Relaxed structures from a DFT study of the asymmetric 21.8° grain boundary (1 -5 3)/(1 -17 5) (Σ21) in CsCl-type RhAl

They can include metastable forms and reference structures, such as a clean host or a free molecule. Learned potentials proposed many of the starting structures, and made any amorphous part.

A form of the boundary (186 Al and 186 Rh atoms), relaxed in r2SCAN:
372
Lattice="11.1447 0 0.0023 5.5723 14.1285 -0.0046 5.5697 3.2919 32.0973" pbc="T T T"
Al 5.572 0 0
Al 5.55 9.435 0.014
Rh 7.956 8.484 0.226
Rh 2.394 3.767 0.287
Rh 13.555 13.182 0.251
Al 4.759 2.821 0.548
Al 10.371 7.527 0.454
Al 15.924 12.24 0.52
Rh 7.159 11.311 0.718
Rh 7.174 1.866 0.794
Rh 12.745 6.596 0.757
Al 9.588 10.359 0.903
Al 9.577 0.912 1.047
Al 3.97 5.651 1.042
Rh 11.969 9.428 1.218
Rh 6.355 4.7 1.302
Rh 6.374 14.127 1.254
Al 8.773 3.743 1.537
Al 14.338 8.488 1.533
Al 8.769 13.219 1.468
Rh 11.217 12.26 1.712
Rh 11.156 2.817 1.777
Rh 5.537 7.545 1.758
Al 2.388 1.892 2.046
Al 7.944 6.591 2.001
Al 13.58 11.307 2.039
Rh 10.361 5.65 2.236
Rh 4.806 0.933 2.272
Rh 4.773 10.36 2.286
Al 7.117 9.451 2.511
Al 12.747 4.718 2.572
Rh 9.568 8.485 2.65
Al 12.797 14.095 2.571
Rh 3.977 3.758 2.806
Rh 15.179 13.156 2.818
Al 11.963 7.578 3.018
Al 6.379 2.795 3.072
Rh 8.836 11.305 3.06
Al 6.373 12.179 3.058
Rh 8.802 1.843 3.314
Rh 3.191 6.605 3.294
Al 11.229 10.39 3.464
Al 11.185 0.896 3.597
Al 5.522 5.664 3.593
Rh 7.963 4.671 3.75
Rh 7.978 14.122 3.719
Rh 13.615 9.443 3.81
Al 10.382 3.756 4.033
Al 10.436 13.156 4
Rh 7.11 7.53 4.136
Rh 12.743 2.838 4.317
Al 4.868 8.563 4.264
Rh 12.875 12.224 4.332
Al 9.553 6.627 4.412
Al 3.987 1.817 4.583
Rh 6.425 0.901 4.806
Rh 11.94 5.714 4.798
Al 8.675 9.477 4.766
Al 15.339 11.173 4.882
Al 3.186 4.744 5.173
Rh 11.092 8.562 5.185
Al 8.078 12.092 5.213
Al 14.402 14.053 5.208
Rh 5.538 3.732 5.267
Rh 16.862 13.14 5.364
Al 13.493 7.565 5.488
Al 7.984 2.752 5.567
Rh 10.401 11.256 5.618
Rh 10.45 1.89 5.851
Al 7.024 5.627 5.947
Rh 4.713 6.549 5.994
Al 12.779 10.328 6.139
Rh 9.541 4.788 6.174
Rh 6.6 10.19 6.173
Rh 9.575 13.995 6.173
Al 1.647 0.928 6.261
Rh 8.498 7.618 6.423
Al 12.027 4.081 6.645
Rh 15.035 9.15 6.673
Al 11.89 13.127 6.669
Rh 3.241 2.799 6.779
Al 10.79 6.994 7.036
Rh 14.257 12.137 7.046
Al 5.54 1.806 7.121
Al 9.038 9.926 7.29
Rh 7.978 0.895 7.396
Al 7.343 12.423 7.538
Rh 7.123 3.701 7.637
Al 15.914 14.043 7.563
Al 4.808 4.504 7.722
Rh 13.119 6.939 7.836
Al 6.489 8.221 7.764
Al 9.648 2.979 7.914
Rh 11.426 9.427 8.047
Al 16.227 10.871 8.091
Al 8.411 5.76 8.159
Rh 9.946 12.04 8.332
Rh 12.167 2.648 8.564
Al 4.311 6.879 8.631
Rh 8.27 14.485 8.558
Rh 10.783 5.271 8.793
Al 13.826 9.231 8.871
Al 12.376 11.689 8.992
Rh 9.123 7.914 9.071
Rh 7.444 10.399 9.129
Al 3.559 2.564 9.343
Al 10.741 14.187 9.273
Al 13.169 4.948 9.444
Rh 17.03 12.898 9.437
Rh 9.85 1.242 9.609
Rh 6.644 6.351 9.727
Al 11.53 7.571 9.771
Rh 8.403 3.85 9.857
Rh 5.106 8.874 9.861
Al 9.914 10.147 9.984
Rh 14.671 11.369 10.059
Rh 5.971 2.294 10.208
Al 8.318 12.61 10.192
Rh 13.099 13.867 10.21
Rh 4.335 4.8 10.408
Al 17.851 15.075 10.39
Al 10.75 3.436 10.55
Rh 13.901 7.276 10.689
Al 9.141 6.029 10.756
Al 7.481 8.498 10.833
Rh 12.296 9.795 10.882
Al 5.91 11.023 11.049
Rh 10.718 12.306 11.112
Al 15.441 13.526 11.239
Rh 9.15 14.837 11.293
Al 8.277 1.912 11.373
Rh 13.137 3.191 11.39
Al 6.683 4.473 11.48
Rh 11.555 5.7 11.583
Al 5.131 6.977 11.63
Rh 9.94 8.233 11.805
Al 14.68 9.487 11.773
Al 13.095 12.018 11.946
Rh 8.325 10.723 11.957
Al 11.546 14.547 12.067
Al 4.418 2.904 12.204
Rh 17.9 13.233 12.196
Rh 10.747 1.618 12.348
Al 13.948 5.386 12.422
Rh 9.168 4.146 12.54
Rh 7.539 6.658 12.647
Al 12.331 7.91 12.638
Rh 5.94 9.165 12.794
Al 10.733 10.433 12.84
Rh 15.488 11.666 12.969
Al 9.154 12.945 13.018
Rh 13.905 14.191 13.142
Al 18.718 15.452 13.19
Rh 6.747 2.586 13.273
Al 11.556 3.832 13.353
Rh 5.158 5.089 13.424
Al 9.96 6.342 13.531
Rh 14.709 7.596 13.578
Al 8.348 8.852 13.7
Rh 13.117 10.108 13.75
Al 6.756 11.359 13.886
Rh 11.532 12.63 13.936
Al 16.309 13.871 14.061
Rh 9.953 15.148 14.106
Al 9.15 2.262 14.219
Rh 13.937 3.523 14.247
Al 7.56 4.779 14.372
Rh 12.348 6.032 14.435
Al 5.959 7.285 14.532
Rh 10.747 8.544 14.627
Al 15.505 9.789 14.696
Rh 9.147 11.054 14.803
Al 13.909 12.305 14.868
Rh 7.567 13.566 14.996
Al 12.321 14.829 15.029
Rh 11.554 1.951 15.145
Al 5.166 3.21 15.185
Rh 9.967 4.468 15.324
Al 14.723 5.719 15.349
Rh 8.367 6.983 15.486
Al 13.13 8.232 15.525
Rh 6.768 9.488 15.649
Al 11.534 10.749 15.702
Rh 16.316 11.993 15.809
Al 9.944 13.262 15.882
Rh 14.728 14.509 15.971
Al 8.36 15.768 16.044
Rh 7.565 2.898 16.126
Al 12.35 4.146 16.216
Rh 5.978 5.414 16.289
Al 10.759 6.658 16.396
Rh 15.525 7.919 16.448
Al 9.163 9.176 16.573
Rh 13.926 10.424 16.612
Al 7.57 11.688 16.749
Rh 12.327 12.939 16.773
Al 17.127 14.197 16.913
Rh 10.739 15.456 16.952
Al 9.973 2.579 17.068
Rh 14.726 3.841 17.102
Al 8.384 5.102 17.23
Rh 13.146 6.354 17.295
Al 6.789 7.619 17.402
Rh 11.546 8.864 17.47
Al 16.335 10.122 17.566
Rh 9.945 11.375 17.662
Al 14.734 12.628 17.726
Rh 8.356 13.884 17.851
Al 13.144 15.146 17.878
Rh 12.34 2.259 17.992
Al 5.984 3.537 18.036
Rh 10.762 4.777 18.162
Al 15.537 6.049 18.211
Rh 9.176 7.299 18.348
Al 13.946 8.555 18.397
Rh 7.584 9.812 18.52
Al 12.334 11.065 18.567
Rh 17.135 12.319 18.673
Al 10.738 13.575 18.745
Rh 15.546 14.822 18.824
Al 3.576 1.955 18.907
Rh 8.388 3.216 18.956
Al 13.14 4.463 19.08
Rh 6.805 5.741 19.128
Al 11.56 6.974 19.257
Rh 16.354 8.243 19.303
Al 9.963 9.497 19.46
Rh 14.754 10.749 19.451
Rh 13.125 13.261 19.557
Al 8.345 12.022 19.676
Rh 11.547 15.789 19.749
Rh 4.394 4.174 19.902
Al 17.875 14.503 19.894
Al 10.747 2.86 20.03
Rh 13.968 6.684 20.14
Al 9.198 5.39 20.151
Al 7.614 7.921 20.324
Rh 12.353 9.174 20.293
Al 17.162 10.43 20.468
Rh 10.738 11.708 20.515
Al 15.61 12.934 20.618
Rh 9.156 14.216 20.708
Al 14.016 15.495 20.724
Rh 13.143 2.571 20.804
Al 6.852 3.881 20.859
Rh 11.576 5.101 20.985
Al 16.383 6.384 21.049
Rh 9.997 7.612 21.216
Al 14.813 8.909 21.264
Al 13.152 11.379 21.342
Rh 8.392 10.131 21.408
Al 11.543 13.972 21.548
Al 4.442 2.332 21.707
Rh 17.958 12.607 21.69
Rh 9.194 3.541 21.888
Al 13.976 4.797 21.905
Rh 16.323 15.113 21.89
Rh 7.622 6.038 22.038
Al 12.379 7.261 22.113
Rh 17.187 8.534 22.237
Rh 13.89 13.558 22.241
Al 10.763 9.836 22.326
Rh 15.65 11.057 22.37
Rh 12.444 16.166 22.488
Rh 5.264 4.509 22.66
Al 9.125 12.46 22.653
Al 11.552 3.22 22.825
Al 18.734 14.843 22.755
Rh 14.849 7.009 22.968
Rh 13.171 9.493 23.026
Al 9.917 5.718 23.105
Al 8.467 8.176 23.226
Rh 11.51 12.136 23.304
Rh 14.024 2.922 23.539
Al 17.983 10.528 23.467
Rh 10.127 14.76 23.534
Rh 12.347 5.368 23.765
Al 13.882 11.648 23.939
Al 6.067 6.536 24.007
Rh 10.868 7.98 24.05
Al 12.645 14.428 24.183
Al 15.804 9.187 24.333
Rh 9.174 10.468 24.261
Al 17.486 12.904 24.375
Al 6.379 3.364 24.534
Rh 15.171 13.706 24.461
Al 14.95 4.984 24.56
Rh 14.315 16.513 24.702
Al 13.256 7.482 24.807
Al 16.754 15.602 24.977
Rh 8.036 5.271 25.051
Al 11.503 10.413 25.062
Rh 19.053 14.608 25.319
Al 10.403 4.28 25.429
Rh 7.258 8.258 25.425
Al 10.266 13.327 25.453
Rh 13.796 9.79 25.675
Al 20.647 16.479 25.837
Rh 12.719 3.412 25.925
Rh 15.694 7.217 25.924
Rh 12.752 12.619 25.923
Al 9.514 7.079 25.958
Rh 17.58 10.859 26.103
Al 15.27 11.78 26.15
Rh 11.843 15.517 26.246
Rh 11.893 6.151 26.479
Al 14.309 14.655 26.531
Al 8.801 9.842 26.609
Rh 5.431 4.268 26.734
Rh 16.755 13.676 26.831
Al 7.891 3.354 26.89
Al 14.216 5.315 26.885
Rh 11.201 8.846 26.913
Al 19.108 12.663 26.925
Al 6.954 6.234 27.215
Al 13.618 7.93 27.332
Rh 10.354 11.693 27.3
Rh 15.868 16.507 27.291
Al 18.307 15.59 27.514
Al 12.741 10.78 27.686
Rh 9.418 5.183 27.766
Al 17.425 8.844 27.834
Rh 9.55 14.569 27.781
Rh 15.183 9.877 27.961
Al 11.857 4.251 28.098
Al 11.911 13.651 28.064
Rh 8.679 7.964 28.287
Rh 14.33 12.736 28.348
Rh 14.315 3.285 28.378
Al 16.771 11.743 28.505
Al 11.108 16.511 28.5
Al 11.065 7.017 28.633
Rh 19.102 10.803 28.803
Rh 13.491 15.564 28.784
Al 15.92 5.229 29.04
Rh 13.457 6.102 29.038
Al 15.914 14.612 29.025
Al 10.331 9.829 29.08
Rh 7.115 4.252 29.279
Rh 18.317 13.649 29.291
Rh 12.725 8.922 29.448
Al 9.496 3.312 29.527
Al 9.546 12.689 29.526
Al 15.176 7.956 29.586
Rh 17.521 7.047 29.812
Rh 17.488 16.474 29.826
Rh 11.932 11.758 29.862
Al 8.713 6.1 30.058
Al 14.349 10.816 30.097
Al 19.905 15.515 30.051
Rh 16.756 9.862 30.339
Rh 11.137 14.59 30.32
Rh 11.076 5.147 30.386
Al 13.524 4.189 30.629
Al 7.955 8.919 30.564
Al 13.521 13.664 30.56
Rh 15.919 3.28 30.844
Rh 15.938 12.707 30.796
Rh 10.324 7.979 30.88
Al 18.323 11.756 31.055
Al 12.716 16.495 31.05
Al 12.705 7.048 31.195
Rh 9.548 10.811 31.34
Rh 15.119 15.541 31.304
Rh 15.135 6.097 31.38
Al 17.534 14.586 31.55
Al 6.369 5.167 31.578
Al 11.922 9.88 31.644
Rh 8.739 4.226 31.847
Rh 19.899 13.64 31.81
Rh 14.337 8.924 31.871
Al 16.743 7.972 32.084

A form of the boundary (190 Al and 190 Rh atoms), relaxed in r2SCAN:
380
Lattice="11.1447 0 0.0067 5.5723 14.1285 -0.0099 4.6165 -0.5292 32.8423" pbc="T T T"
Al 11.134 4.711 0.018
Rh 2.387 3.76 0.246
Rh 7.962 8.478 0.25
Rh 13.532 13.193 0.257
Al 4.788 2.817 0.484
Al 10.34 7.542 0.527
Al 15.929 12.25 0.492
Rh 12.728 6.593 0.749
Rh 7.17 1.882 0.752
Rh 7.177 11.301 0.751
Al 9.556 0.947 1.008
Al 3.989 5.65 0.98
Al 9.556 10.36 1.038
Rh 6.376 4.713 1.24
Rh 0.816 -0.006 1.256
Rh 11.925 9.424 1.265
Al 8.756 3.772 1.521
Al 14.323 8.493 1.504
Al 8.777 13.167 1.532
Rh 5.587 7.546 1.739
Rh 11.15 2.821 1.759
Rh 11.147 12.236 1.771
Al 2.408 1.864 2.015
Al 7.97 6.601 2.03
Al 13.531 11.314 2.026
Rh 4.798 0.926 2.248
Rh 4.814 10.374 2.236
Rh 10.338 5.661 2.263
Al 7.18 -0.025 2.548
Al 12.725 4.712 2.516
Al 7.196 9.422 2.542
Rh 3.998 3.761 2.718
Rh 15.166 13.191 2.745
Rh 9.551 8.482 2.797
Al 6.395 2.825 3.024
Al 6.425 12.229 3.04
Al 11.914 7.565 3.068
Rh 3.18 6.595 3.198
Rh 8.774 1.879 3.26
Rh 8.8 11.285 3.316
Al 11.186 0.922 3.532
Al 5.595 5.681 3.496
Al 11.175 10.337 3.648
Rh 13.536 9.428 3.701
Rh 2.451 -0.032 3.786
Rh 7.973 4.724 3.767
Al 10.343 3.777 4.046
Al 4.805 8.505 3.969
Al 10.41 13.113 4.103
Rh 12.763 2.806 4.233
Rh 7.2 7.542 4.289
Rh 12.759 12.244 4.268
Al 4.041 1.847 4.485
Al 15.166 11.301 4.458
Al 9.581 6.627 4.633
Rh 11.9 5.655 4.726
Rh 6.401 0.947 4.768
Rh 6.456 10.356 4.797
Al 3.203 4.724 4.911
Al 8.801 -0.032 5.033
Rh 5.593 3.831 5.222
Al 8.814 9.393 5.207
Rh 16.809 13.159 5.262
Al 13.484 7.606 5.433
Rh 11.179 8.489 5.443
Al 7.999 2.841 5.574
Rh 10.385 1.872 5.721
Rh 4.779 6.668 5.698
Al 8.037 12.164 5.692
Rh 10.5 11.222 5.972
Al 1.648 0.865 6.058
Al 7.164 5.733 6.124
Rh 15.098 9.439 6.097
Rh 4.117 -0.053 6.309
Rh 9.562 4.713 6.348
Al 11.866 3.766 6.512
Rh 3.25 2.821 6.62
Al 6.317 8.452 6.579
Rh 14.429 12.161 6.614
Al 12.037 13.139 6.764
Rh 8.795 7.461 6.944
Al 5.663 2.016 6.986
Rh 13.485 5.654 6.979
Al 5.589 11.249 7.113
Rh 8.097 0.932 7.222
Al 12.778 10.225 7.238
Al 4.765 4.944 7.444
Al 11.236 6.617 7.453
Rh 7.889 10.16 7.486
Al 10.379 -0.054 7.564
Rh 7.183 3.871 7.741
Al 14.701 7.732 7.807
Rh 7.184 13.128 7.892
Rh 11.965 1.837 8.149
Al 9.63 2.649 8.127
Al 10.278 9.162 8.072
Al 9.448 12.059 8.071
Al 3.402 1.04 8.356
Al 13.457 3.8 8.625
Rh 15.014 10.102 8.735
Al 9.266 5.077 8.882
Rh 13.351 12.556 8.945
Rh 6.007 0.727 9.008
Rh 4.666 3.303 9.217
Al 7.81 7.433 9.226
Rh 12.591 8.428 9.286
Rh 14.349 5.95 9.492
Al 6.252 9.839 9.462
Rh 11.062 10.961 9.602
Al 15.847 12.273 9.678
Al 8.574 0.612 9.783
Al 7.036 3.001 10.009
Rh 9.331 13.466 10.034
Rh 11.684 4.416 10.084
Rh 10.21 6.99 10.052
Al 5.504 5.623 10.181
Rh 2.283 1.911 10.296
Rh 8.655 9.509 10.331
Al 15.025 8.21 10.397
Al 13.392 10.63 10.513
Rh 11.024 0.377 10.637
Rh 7.05 11.971 10.631
Rh 9.403 2.876 10.791
Al 11.772 13.133 10.754
Al 4.66 1.516 10.986
Rh 7.839 5.399 10.977
Al 12.559 6.598 11.109
Al 14.22 4.092 11.173
Rh 6.282 7.876 11.211
Al 11.052 9.102 11.257
Rh 15.815 10.374 11.49
Al 9.458 11.567 11.544
Rh 14.22 12.887 11.672
Al 2.207 -0.013 11.801
Rh 7.066 1.244 11.819
Al 11.721 2.597 11.868
Al 10.208 5.105 11.946
Rh 5.505 3.777 11.99
Al 8.676 7.581 12.068
Rh 15.052 6.314 12.2
Rh 13.424 8.794 12.318
Al 7.08 10.084 12.298
Rh 11.85 11.29 12.509
Al 16.625 12.62 12.468
Al 9.493 0.985 12.598
Rh 10.267 13.81 12.741
Al 7.908 3.486 12.794
Rh 3.11 2.228 12.944
Rh 12.625 4.76 13.002
Al 6.303 6.003 13.007
Rh 11.041 7.256 13.106
Al 15.846 8.507 13.212
Rh 9.46 9.732 13.28
Al 14.246 11.006 13.387
Rh 7.871 12.254 13.508
Al 12.662 13.508 13.577
Rh 11.83 0.677 13.662
Al 5.499 1.906 13.76
Rh 10.247 3.191 13.815
Al 3.9 4.433 13.925
Rh 8.671 5.688 13.935
Al 13.441 6.936 14.063
Rh 7.09 8.189 14.113
Al 11.855 9.426 14.229
Rh 16.636 10.703 14.3
Al 10.267 11.927 14.416
Rh 15.047 13.223 14.478
Al 3.098 0.334 14.606
Rh 7.89 1.605 14.636
Al 12.643 2.879 14.753
Rh 6.303 4.118 14.81
Al 11.052 5.385 14.89
Rh 15.851 6.627 15.004
Al 9.473 7.866 15.042
Rh 14.251 9.13 15.176
Al 7.883 10.372 15.217
Rh 12.664 11.634 15.348
Al 17.429 12.906 15.392
Rh 5.508 0.025 15.529
Al 10.261 1.304 15.565
Rh 3.915 2.554 15.712
Al 8.676 3.815 15.726
Rh 13.456 5.069 15.857
Al 7.094 6.315 15.892
Rh 11.867 7.565 16.01
Al 16.645 8.824 16.066
Rh 10.277 10.059 16.156
Al 15.05 11.336 16.244
Rh 8.691 12.58 16.337
Al 13.463 13.849 16.41
Rh 12.662 0.988 16.502
Al 6.303 2.232 16.595
Rh 11.076 3.51 16.683
Al 4.708 4.745 16.773
Rh 9.486 6.004 16.829
Al 14.26 7.253 16.947
Rh 7.897 8.499 16.982
Al 12.677 9.754 17.113
Rh 17.438 11.014 17.127
Al 11.093 12.264 17.274
Rh 15.845 13.543 17.31
Al 3.925 0.662 17.447
Rh 8.689 1.935 17.491
Al 13.471 3.197 17.622
Rh 7.103 4.439 17.663
Al 11.88 5.703 17.798
Rh 5.503 6.941 17.835
Al 10.301 8.183 17.949
Rh 15.05 9.451 18.029
Al 8.711 10.689 18.086
Rh 13.464 11.963 18.203
Al 18.255 13.235 18.233
Rh 6.306 0.346 18.361
Al 11.086 1.641 18.423
Rh 4.717 2.865 18.539
Al 9.498 4.142 18.61
Rh 14.263 5.38 18.726
Al 7.912 6.633 18.777
Rh 12.682 7.88 18.904
Al 17.453 9.135 18.914
Rh 11.107 10.377 19.024
Al 15.855 11.662 19.079
Rh 9.523 12.892 19.177
Al 8.691 0.06 19.262
Rh 13.483 1.314 19.331
Al 7.108 2.562 19.452
Rh 11.893 3.836 19.559
Al 5.507 5.062 19.627
Rh 10.312 6.313 19.733
Al 15.05 7.566 19.832
Rh 8.728 8.808 19.837
Rh 18.243 11.341 19.895
Al 13.445 10.083 20.045
Rh 11.086 -0.241 20.098
Al 11.861 12.583 20.241
Rh 9.503 2.278 20.33
Al 4.728 0.948 20.371
Al 14.273 3.485 20.541
Rh 7.929 4.775 20.521
Rh 6.301 7.254 20.639
Al 12.677 5.987 20.771
Rh 15.848 9.792 20.849
Al 11.145 8.463 20.893
Al 9.633 10.971 20.971
Rh 14.287 12.325 21.02
Al 19.146 13.582 21.038
Rh 7.133 0.681 21.167
Al 11.896 2.001 21.295
Rh 5.538 3.195 21.349
Al 10.301 4.467 21.582
Rh 15.071 5.692 21.629
Al 8.794 6.97 21.73
Al 7.134 9.477 21.666
Rh 13.514 8.169 21.862
Al 16.693 12.053 21.853
Rh 11.95 10.692 22.048
Al 9.581 0.435 22.085
Rh 14.303 1.597 22.208
Rh 10.329 13.192 22.202
Al 7.962 2.939 22.326
Al 6.328 5.358 22.442
Rh 12.698 4.06 22.508
Rh 7.926 11.658 22.537
Al 15.85 7.946 22.658
Rh 12.023 0.102 22.805
Rh 11.144 6.579 22.787
Rh 9.67 9.153 22.755
Al 14.317 10.567 22.83
Al 12.78 12.956 23.056
Al 5.506 1.296 23.161
Rh 10.291 2.607 23.237
Rh 7.004 7.618 23.347
Al 15.101 3.729 23.377
Rh 8.762 5.14 23.553
Al 13.544 6.136 23.613
Rh 16.687 10.266 23.622
Rh 15.346 12.842 23.831
Rh 8.002 1.013 23.894
Al 12.088 8.492 23.957
Rh 6.339 3.466 24.104
Al 7.896 9.769 24.214
Al 17.951 12.529 24.483
Al 11.723 10.92 24.712
Rh 9.388 11.731 24.69
Al 11.905 1.51 24.768
Al 11.076 4.406 24.767
Rh 14.169 0.44 24.947
Al 6.652 5.836 25.032
Rh 14.17 9.697 25.098
Al 10.974 13.623 25.275
Rh 13.464 3.409 25.353
Al 10.117 6.952 25.386
Al 16.589 8.624 25.395
Al 8.575 3.343 25.601
Rh 13.256 12.637 25.617
Al 15.764 2.319 25.726
Rh 12.558 6.108 25.895
Rh 7.868 7.914 25.861
Al 15.691 11.552 25.853
Al 9.316 0.429 26.075
Rh 6.924 1.408 26.225
Rh 18.103 10.748 26.219
Al 15.037 5.116 26.26
Al 9.487 9.802 26.327
Rh 11.791 8.856 26.491
Rh 17.237 13.622 26.53
Rh 6.256 4.129 26.742
Al 14.189 7.836 26.715
Al 19.705 12.704 26.781
Rh 10.853 2.347 26.867
Al 13.317 1.404 27.147
Rh 16.574 6.901 27.141
Rh 10.968 11.697 27.118
Al 13.354 10.727 27.265
Rh 10.175 5.08 27.396
Al 7.869 5.963 27.406
Rh 4.544 0.409 27.577
Al 12.539 4.175 27.632
Rh 15.76 9.737 27.618
Al 12.552 13.6 27.806
Al 18.15 8.845 27.928
Rh 14.898 3.213 28.042
Rh 9.454 7.913 28.113
Rh 14.952 12.621 28.071
Al 11.772 6.941 28.206
Al 6.187 2.267 28.381
Al 17.312 11.721 28.354
Rh 8.594 1.324 28.572
Rh 14.154 6.027 28.55
Rh 8.591 10.763 28.606
Al 10.944 0.455 28.736
Al 11.01 9.792 28.793
Al 16.549 5.064 28.87
Rh 7.817 4.14 29.138
Rh 13.38 8.845 29.072
Rh 18.902 13.601 29.053
Al 10.178 3.231 29.191
Al 15.758 7.887 29.343
Al 10.167 12.647 29.307
Rh 12.553 2.283 29.523
Rh 18.173 6.973 29.641
Rh 12.579 11.69 29.579
Al 14.929 1.34 29.799
Al 9.44 6.003 29.771
Al 14.958 10.743 29.815
Rh 11.802 5.086 30.043
Rh 6.187 0.378 30.094
Rh 17.355 9.807 30.121
Al 14.157 4.146 30.297
Al 8.628 8.857 30.323
Al 14.173 13.593 30.292
Rh 16.539 3.195 30.603
Rh 11.015 7.908 30.576
Rh 16.556 12.643 30.591
Al 7.822 2.254 30.813
Al 13.383 6.967 30.809
Al 18.945 11.705 30.824
Rh 10.207 1.332 31.068
Rh 15.766 6.023 31.1
Rh 10.203 10.748 31.08
Al 12.577 0.401 31.307
Al 7.031 5.075 31.335
Al 12.597 9.796 31.318
Rh 9.429 4.145 31.574
Rh 14.978 8.856 31.599
Rh 20.538 13.575 31.583
Al 11.797 3.208 31.801
Al 11.797 12.621 31.831
Al 17.365 7.918 31.859
Rh 14.176 2.267 32.088
Rh 8.625 6.975 32.09
Rh 14.184 11.687 32.087
Al 5.424 1.318 32.347
Al 11.013 6.026 32.312
Al 16.565 10.752 32.355
Rh 7.821 0.375 32.582
Rh 13.391 5.091 32.589
Rh 18.966 9.809 32.593
Al 10.189 -0.529 32.842
Al 10.219 8.858 32.821
